Relaxed structures: P-3m1 MgCl2(0001) on R-3m RbNdO2(0001)

2 cells of MgCl2(0001) on 2 of RbNdO2(0001), with [11-20] along [11-20]; the film is strained by +0.5% and +0.5% in the plane and −0.2% along its normal. The learned potential PET-MAD placed the film on the substrate, for up to three pairs of terminations. DFT then relaxed up to 6 Å on each side of the interface, with the rest of the substrate held and the rest of the film rigid, and the same atoms of each slab alone.

The interface (16 Cl, 8 Mg, 6 Nd, 12 O and 6 Rb atoms), relaxed in r2SCAN+rVV10:
48
Lattice="-1.8169 3.147 0 -5.4508 -3.147 0 0 0 56" pbc="T T F"
Rb -3.839 -0.118 6.913
O -1.933 -1.114 8.707
O -5.401 -1.018 8.901
Nd -1.825 1.049 9.854
Nd -3.653 -2.105 10.115
O -0.07 -0.039 11.198
O -3.596 0.025 11.292
Rb -5.451 -1.049 13.264
Rb -1.817 -1.049 13.264
O -3.634 -2.098 15.329
O -1.817 1.049 15.329
Nd -3.634 0 16.523
Nd 0 0 16.523
O -5.451 -1.049 17.717
O -1.817 -1.049 17.717
Rb -3.634 -2.098 19.783
Rb -1.817 1.049 19.783
O -3.682 -0.023 21.803
O -5.399 -3.112 21.888
Nd -1.811 -1.041 22.928
Nd -5.47 -1.056 23.149
O -1.887 1.014 24.134
O -3.538 -2.036 24.298
Rb -3.488 0.097 25.991
Cl -3.564 -1.99 28.971
Cl -1.749 1.158 28.974
Mg -5.386 -0.943 30.337
Mg -1.746 -0.938 30.343
Cl -5.381 -3.037 31.704
Cl -3.568 0.108 31.703
Cl -3.578 -1.984 34.794
Cl -1.761 1.163 34.794
Mg -5.395 -0.935 36.154
Mg -1.762 -0.935 36.154
Cl -5.395 -3.033 37.512
Cl -3.578 0.114 37.512
Cl -3.578 -1.984 40.627
Cl -1.761 1.163 40.627
Mg -5.395 -0.935 41.987
Mg -1.762 -0.935 41.987
Cl -5.395 -3.033 43.345
Cl -3.578 0.114 43.345
Cl -3.574 -1.98 46.437
Cl -1.758 1.167 46.437
Mg -5.391 -0.929 47.794
Mg -1.758 -0.929 47.794
Cl -5.393 -3.029 49.165
Cl -3.576 0.118 49.165

The strained slab of P-3m1 MgCl2(0001) alone (16 Cl and 8 Mg atoms), relaxed in r2SCAN+rVV10:
24
Lattice="-1.8169 3.147 0 -5.4508 -3.147 0 0 0 33.6" pbc="T T F"
Cl -3.593 -1.98 6.71
Cl -1.776 1.166 6.71
Mg -5.41 -0.93 8.08
Mg -1.776 -0.93 8.08
Cl -5.409 -3.03 9.436
Cl -3.592 0.117 9.436
Cl -3.588 -1.983 12.519
Cl -1.771 1.164 12.519
Mg -5.406 -0.934 13.879
Mg -1.772 -0.934 13.879
Cl -5.405 -3.032 15.237
Cl -3.588 0.115 15.237
Cl -3.588 -1.983 18.352
Cl -1.771 1.164 18.352
Mg -5.406 -0.934 19.712
Mg -1.772 -0.934 19.712
Cl -5.405 -3.032 21.07
Cl -3.588 0.115 21.07
Cl -3.585 -1.979 24.162
Cl -1.768 1.168 24.162
Mg -5.402 -0.928 25.519
Mg -1.768 -0.928 25.519
Cl -5.403 -3.028 26.89
Cl -3.586 0.119 26.89
